Relaxed structures from a DFT study of SiH2Cl adsorbed on Si-terminated C49-TiSi2(021) (axes a < c < b)

They can include metastable forms and reference structures, such as a clean host or a free molecule. Learned potentials proposed many of the starting structures, and made any amorphous part.

A slab (ClH2Si61Ti30), relaxed in rev-vdW-DF2 with the first 50 atoms held:
94
Lattice="11.7086 0 0 -1.6479 11.592 0 0 0 25" pbc="T T F"
Si 1.822 2.099 6
Si 10.859 4.418 6
Si 8.188 6.736 6
Si 5.517 9.055 6
Si 2.845 11.373 6
Si 8.806 2.053 6.371
Si 6.135 4.371 6.371
Si 3.464 6.689 6.371
Si 0.793 9.008 6.371
Si 9.83 11.326 6.371
Ti 7.108 0.096 7.026
Ti 4.437 2.414 7.026
Ti 1.766 4.732 7.026
Ti -0.906 7.051 7.026
Ti 8.132 9.369 7.026
Ti 11.299 2.226 7.299
Ti 8.627 4.544 7.299
Ti 5.956 6.863 7.299
Ti 3.285 9.181 7.299
Ti 0.614 11.499 7.299
Si 9.6 0.269 7.954
Si 6.929 2.587 7.954
Si 4.258 4.906 7.954
Si 1.586 7.224 7.954
Si -1.085 9.543 7.954
Si 4.876 0.222 8.325
Si 2.205 2.541 8.325
Si -0.466 4.859 8.325
Si 8.571 7.177 8.325
Si 5.9 9.496 8.325
Si 0.732 0.844 9.162
Si 9.77 3.162 9.162
Si 7.098 5.481 9.162
Si 4.427 7.799 9.162
Si 1.756 10.117 9.162
Si 7.717 0.797 9.533
Si 5.045 3.115 9.533
Si 2.374 5.434 9.533
Si -0.297 7.752 9.533
Si 8.74 10.07 9.533
Ti 3.347 1.158 10.188
Ti 0.676 3.477 10.188
Ti 9.713 5.795 10.188
Ti 7.042 8.114 10.188
Ti 4.371 10.432 10.188
Ti 10.209 0.97 10.46
Ti 7.538 3.289 10.46
Ti 4.866 5.607 10.46
Ti 2.195 7.926 10.46
Ti -0.476 10.244 10.46
Si 5.844 1.338 11.136
Si 0.502 5.977 11.135
Si 9.538 8.29 11.132
Si 6.866 10.61 11.132
Si 3.178 3.661 11.153
Si 1.113 1.282 11.482
Si 10.177 3.638 11.503
Si 7.508 5.957 11.511
Si 4.842 8.272 11.51
Si 2.169 10.589 11.504
Si 8.699 1.941 12.316
Si 6.036 4.261 12.326
Si 3.369 6.576 12.324
Si 0.697 8.886 12.317
Si 9.723 11.201 12.328
Si 3.938 1.825 12.847
Si 1.252 4.153 12.843
Si 10.287 6.463 12.809
Si 7.621 8.78 12.801
Si 4.954 11.094 12.803
Ti 11.214 2.17 13.31
Ti 8.585 4.487 13.325
Ti 5.911 6.813 13.342
Ti 3.235 9.133 13.321
Ti 0.571 11.41 13.314
Ti 6.461 2.045 13.617
Ti 1.118 6.684 13.617
Ti 10.154 9.003 13.61
Ti 7.486 11.32 13.611
Ti 3.816 4.397 13.664
Si 1.964 2.269 14.254
Si 4.812 0.095 14.363
Si -0.578 4.774 14.368
Si 8.484 7.093 14.367
Si 5.828 9.4 14.365
Si 8.89 2.142 14.631
Si 6.276 4.472 14.632
Si 3.547 6.849 14.629
Si 0.87 9.103 14.632
Si 9.924 11.433 14.643
H 3.812 4.39 15.631
Si 2.761 3.348 16.126
H 1.79 4.152 16.915
Cl 3.861 2.181 17.435

A slab (ClH2Si61Ti30), relaxed in rev-vdW-DF2 with the first 50 atoms held:
94
Lattice="11.7086 0 0 -1.6479 11.592 0 0 0 25" pbc="T T F"
Si 1.822 2.099 6
Si 10.859 4.418 6
Si 8.188 6.736 6
Si 5.517 9.055 6
Si 2.845 11.373 6
Si 8.806 2.053 6.371
Si 6.135 4.371 6.371
Si 3.464 6.689 6.371
Si 0.793 9.008 6.371
Si 9.83 11.326 6.371
Ti 7.108 0.096 7.026
Ti 4.437 2.414 7.026
Ti 1.766 4.732 7.026
Ti -0.906 7.051 7.026
Ti 8.132 9.369 7.026
Ti 11.299 2.226 7.299
Ti 8.627 4.544 7.299
Ti 5.956 6.863 7.299
Ti 3.285 9.181 7.299
Ti 0.614 11.499 7.299
Si 9.6 0.269 7.954
Si 6.929 2.587 7.954
Si 4.258 4.906 7.954
Si 1.586 7.224 7.954
Si -1.085 9.543 7.954
Si 4.876 0.222 8.325
Si 2.205 2.541 8.325
Si -0.466 4.859 8.325
Si 8.571 7.177 8.325
Si 5.9 9.496 8.325
Si 0.732 0.844 9.162
Si 9.77 3.162 9.162
Si 7.098 5.481 9.162
Si 4.427 7.799 9.162
Si 1.756 10.117 9.162
Si 7.717 0.797 9.533
Si 5.045 3.115 9.533
Si 2.374 5.434 9.533
Si -0.297 7.752 9.533
Si 8.74 10.07 9.533
Ti 3.347 1.158 10.188
Ti 0.676 3.477 10.188
Ti 9.713 5.795 10.188
Ti 7.042 8.114 10.188
Ti 4.371 10.432 10.188
Ti 10.209 0.97 10.46
Ti 7.538 3.289 10.46
Ti 4.866 5.607 10.46
Ti 2.195 7.926 10.46
Ti -0.476 10.244 10.46
Si 5.842 1.344 11.132
Si 3.174 3.655 11.135
Si 0.501 5.975 11.135
Si 9.546 8.292 11.132
Si 6.868 10.612 11.135
Si 1.152 1.328 11.514
Si 10.189 3.646 11.514
Si 7.513 5.952 11.51
Si 4.815 8.246 11.485
Si 2.164 10.594 11.51
Si 8.716 1.957 12.318
Si 6.043 4.254 12.324
Si 3.36 6.57 12.327
Si 0.69 8.899 12.324
Si 9.748 11.223 12.318
Si 3.922 1.825 12.815
Si 1.258 4.148 12.806
Si 10.292 6.458 12.814
Si 7.642 8.775 12.828
Si 4.94 11.12 12.828
Ti 11.258 2.179 13.335
Ti 8.58 4.487 13.337
Ti 5.91 6.789 13.315
Ti 3.219 9.125 13.316
Ti 0.563 11.445 13.337
Ti 6.462 2.041 13.617
Ti 3.792 4.369 13.618
Ti 1.12 6.688 13.618
Ti 10.149 9.003 13.617
Ti 7.507 11.348 13.553
Si 5.741 9.313 14.244
Si 4.773 0.128 14.37
Si 2.117 2.456 14.365
Si -0.538 4.76 14.365
Si 8.493 7.062 14.37
Si 8.892 2.139 14.635
Si 6.217 4.466 14.639
Si 3.56 6.801 14.644
Si 0.875 9.102 14.639
Si 9.904 11.423 14.635
Si 6.084 9.688 16.541
H 7.496 9.448 16.954
H 5.623 11.037 16.974
Cl 4.907 8.291 17.559

A slab (ClH2Si61Ti30), relaxed in rev-vdW-DF2 with the first 50 atoms held:
94
Lattice="11.7086 0 0 -1.6479 11.592 0 0 0 25" pbc="T T F"
Si 1.822 2.099 6
Si 10.859 4.418 6
Si 8.188 6.736 6
Si 5.517 9.055 6
Si 2.845 11.373 6
Si 8.806 2.053 6.371
Si 6.135 4.371 6.371
Si 3.464 6.689 6.371
Si 0.793 9.008 6.371
Si 9.83 11.326 6.371
Ti 7.108 0.096 7.026
Ti 4.437 2.414 7.026
Ti 1.766 4.732 7.026
Ti -0.906 7.051 7.026
Ti 8.132 9.369 7.026
Ti 11.299 2.226 7.299
Ti 8.627 4.544 7.299
Ti 5.956 6.863 7.299
Ti 3.285 9.181 7.299
Ti 0.614 11.499 7.299
Si 9.6 0.269 7.954
Si 6.929 2.587 7.954
Si 4.258 4.906 7.954
Si 1.586 7.224 7.954
Si -1.085 9.543 7.954
Si 4.876 0.222 8.325
Si 2.205 2.541 8.325
Si -0.466 4.859 8.325
Si 8.571 7.177 8.325
Si 5.9 9.496 8.325
Si 0.732 0.844 9.162
Si 9.77 3.162 9.162
Si 7.098 5.481 9.162
Si 4.427 7.799 9.162
Si 1.756 10.117 9.162
Si 7.717 0.797 9.533
Si 5.045 3.115 9.533
Si 2.374 5.434 9.533
Si -0.297 7.752 9.533
Si 8.74 10.07 9.533
Ti 3.347 1.158 10.188
Ti 0.676 3.477 10.188
Ti 9.713 5.795 10.188
Ti 7.042 8.114 10.188
Ti 4.371 10.432 10.188
Ti 10.209 0.97 10.46
Ti 7.538 3.289 10.46
Ti 4.866 5.607 10.46
Ti 2.195 7.926 10.46
Ti -0.476 10.244 10.46
Si 3.173 3.658 11.136
Si 0.501 5.972 11.133
Si 9.537 8.291 11.132
Si 6.868 10.612 11.136
Si 5.849 1.342 11.153
Si 1.139 1.32 11.504
Si 10.179 3.639 11.511
Si 7.513 5.953 11.51
Si 4.84 8.27 11.504
Si 2.136 10.556 11.482
Si 8.707 1.943 12.326
Si 6.041 4.257 12.324
Si 3.369 6.567 12.317
Si 0.685 8.883 12.328
Si 9.722 11.215 12.317
Si 3.924 1.835 12.844
Si 1.25 4.145 12.81
Si 10.292 6.462 12.801
Si 7.626 8.775 12.803
Si 4.962 11.099 12.847
Ti 11.256 2.169 13.325
Ti 8.583 4.495 13.342
Ti 5.906 6.815 13.32
Ti 3.242 9.092 13.314
Ti 0.53 11.444 13.311
Ti 3.79 4.365 13.617
Ti 1.117 6.685 13.61
Ti 10.157 9.002 13.611
Ti 7.485 11.319 13.617
Ti 6.487 2.078 13.665
Si 2.989 11.543 14.255
Si 2.094 2.455 14.368
Si -0.553 4.775 14.367
Si 8.5 7.082 14.365
Si 5.836 9.367 14.362
Si 8.947 2.154 14.632
Si 6.219 4.531 14.629
Si 3.542 6.785 14.632
Si 0.887 9.115 14.643
Si 9.913 11.416 14.631
H 6.486 2.073 15.631
Si 5.439 1.027 16.126
H 4.468 1.824 16.922
Cl 4.902 11.453 17.427

A slab (ClH2Si61Ti30), relaxed in rev-vdW-DF2 with the first 50 atoms held:
94
Lattice="11.7086 0 0 -1.6479 11.592 0 0 0 25" pbc="T T F"
Si 1.822 2.099 6
Si 10.859 4.418 6
Si 8.188 6.736 6
Si 5.517 9.055 6
Si 2.845 11.373 6
Si 8.806 2.053 6.371
Si 6.135 4.371 6.371
Si 3.464 6.689 6.371
Si 0.793 9.008 6.371
Si 9.83 11.326 6.371
Ti 7.108 0.096 7.026
Ti 4.437 2.414 7.026
Ti 1.766 4.732 7.026
Ti -0.906 7.051 7.026
Ti 8.132 9.369 7.026
Ti 11.299 2.226 7.299
Ti 8.627 4.544 7.299
Ti 5.956 6.863 7.299
Ti 3.285 9.181 7.299
Ti 0.614 11.499 7.299
Si 9.6 0.269 7.954
Si 6.929 2.587 7.954
Si 4.258 4.906 7.954
Si 1.586 7.224 7.954
Si -1.085 9.543 7.954
Si 4.876 0.222 8.325
Si 2.205 2.541 8.325
Si -0.466 4.859 8.325
Si 8.571 7.177 8.325
Si 5.9 9.496 8.325
Si 0.732 0.844 9.162
Si 9.77 3.162 9.162
Si 7.098 5.481 9.162
Si 4.427 7.799 9.162
Si 1.756 10.117 9.162
Si 7.717 0.797 9.533
Si 5.045 3.115 9.533
Si 2.374 5.434 9.533
Si -0.297 7.752 9.533
Si 8.74 10.07 9.533
Ti 3.347 1.158 10.188
Ti 0.676 3.477 10.188
Ti 9.713 5.795 10.188
Ti 7.042 8.114 10.188
Ti 4.371 10.432 10.188
Ti 10.209 0.97 10.46
Ti 7.538 3.289 10.46
Ti 4.866 5.607 10.46
Ti 2.195 7.926 10.46
Ti -0.476 10.244 10.46
Si 5.842 1.337 11.133
Si 3.18 3.656 11.132
Si 0.505 5.978 11.15
Si 9.538 8.299 11.132
Si 6.867 10.608 11.133
Si 1.146 1.316 11.507
Si 10.154 3.605 11.482
Si 7.507 5.957 11.507
Si 4.842 8.279 11.513
Si 2.173 10.596 11.512
Si 8.7 1.93 12.329
Si 6.032 4.26 12.321
Si 3.374 6.581 12.318
Si 0.698 8.904 12.316
Si 9.735 11.209 12.321
Si 3.927 1.819 12.809
Si 1.279 4.132 12.842
Si 10.278 6.485 12.844
Si 7.615 8.779 12.812
Si 4.948 11.098 12.802
Ti 11.248 2.145 13.309
Ti 8.555 4.484 13.309
Ti 5.909 6.804 13.329
Ti 3.238 9.127 13.338
Ti 0.563 11.446 13.328
Ti 6.459 2.044 13.611
Ti 3.786 4.364 13.621
Ti 1.142 6.713 13.602
Ti 10.155 9 13.62
Ti 7.48 11.319 13.612
Si -0.634 4.663 14.23
Si 4.802 0.121 14.364
Si 2.139 2.413 14.372
Si 8.458 7.089 14.375
Si 5.809 9.408 14.365
Si 8.899 2.159 14.643
Si 6.221 4.46 14.635
Si 3.565 6.783 14.63
Si 0.872 9.125 14.627
Si 9.906 11.425 14.635
Si -0.392 4.869 16.551
H 0.231 3.632 17.105
Cl 0.826 6.465 17.149
H 9.981 5.096 17.176

A slab (ClH2Si61Ti30), relaxed in rev-vdW-DF2 with the first 50 atoms held:
94
Lattice="11.7086 0 0 -1.6479 11.592 0 0 0 25" pbc="T T F"
Si 1.822 2.099 6
Si 10.859 4.418 6
Si 8.188 6.736 6
Si 5.517 9.055 6
Si 2.845 11.373 6
Si 8.806 2.053 6.371
Si 6.135 4.371 6.371
Si 3.464 6.689 6.371
Si 0.793 9.008 6.371
Si 9.83 11.326 6.371
Ti 7.108 0.096 7.026
Ti 4.437 2.414 7.026
Ti 1.766 4.732 7.026
Ti -0.906 7.051 7.026
Ti 8.132 9.369 7.026
Ti 11.299 2.226 7.299
Ti 8.627 4.544 7.299
Ti 5.956 6.863 7.299
Ti 3.285 9.181 7.299
Ti 0.614 11.499 7.299
Si 9.6 0.269 7.954
Si 6.929 2.587 7.954
Si 4.258 4.906 7.954
Si 1.586 7.224 7.954
Si -1.085 9.543 7.954
Si 4.876 0.222 8.325
Si 2.205 2.541 8.325
Si -0.466 4.859 8.325
Si 8.571 7.177 8.325
Si 5.9 9.496 8.325
Si 0.732 0.844 9.162
Si 9.77 3.162 9.162
Si 7.098 5.481 9.162
Si 4.427 7.799 9.162
Si 1.756 10.117 9.162
Si 7.717 0.797 9.533
Si 5.045 3.115 9.533
Si 2.374 5.434 9.533
Si -0.297 7.752 9.533
Si 8.74 10.07 9.533
Ti 3.347 1.158 10.188
Ti 0.676 3.477 10.188
Ti 9.713 5.795 10.188
Ti 7.042 8.114 10.188
Ti 4.371 10.432 10.188
Ti 10.209 0.97 10.46
Ti 7.538 3.289 10.46
Ti 4.866 5.607 10.46
Ti 2.195 7.926 10.46
Ti -0.476 10.244 10.46
Si 3.169 3.67 11.111
Si 0.495 5.979 11.124
Si 9.549 8.282 11.113
Si 6.871 10.611 11.119
Si 5.842 1.33 11.15
Si 1.156 1.325 11.516
Si 10.195 3.646 11.517
Si 7.52 5.97 11.514
Si 4.831 8.29 11.525
Si 2.177 10.582 11.544
Si 8.734 1.952 12.32
Si 6.049 4.286 12.322
Si 3.372 6.586 12.308
Si 9.751 11.229 12.319
Si 0.722 8.932 12.401
Si 7.653 8.776 12.723
Si 3.889 1.869 12.786
Si 1.252 4.156 12.762
Si 10.289 6.458 12.795
Si 4.983 11.06 12.842
Ti 8.586 4.498 13.334
Ti 5.905 6.827 13.346
Ti 11.269 2.168 13.35
Ti 3.271 9.107 13.444
Ti 0.551 11.477 13.417
Ti 10.125 8.994 13.55
Ti 6.509 2.106 13.586
Ti 3.79 4.367 13.598
Ti 1.116 6.665 13.576
Ti 7.495 11.315 13.601
Si 4.893 0.31 14.302
Si -0.536 4.751 14.342
Si 8.466 7.101 14.336
Si 5.969 9.314 14.343
Si 2.057 2.537 14.361
Si 8.91 2.152 14.634
Si 6.224 4.487 14.636
Si 3.524 6.732 14.626
Si 9.891 11.386 14.642
Si 0.699 8.926 14.779
H 2.194 0.157 15.233
Si 1.821 10.758 15.734
Cl 3.672 9.39 16.222
H 1.577 11.194 17.137
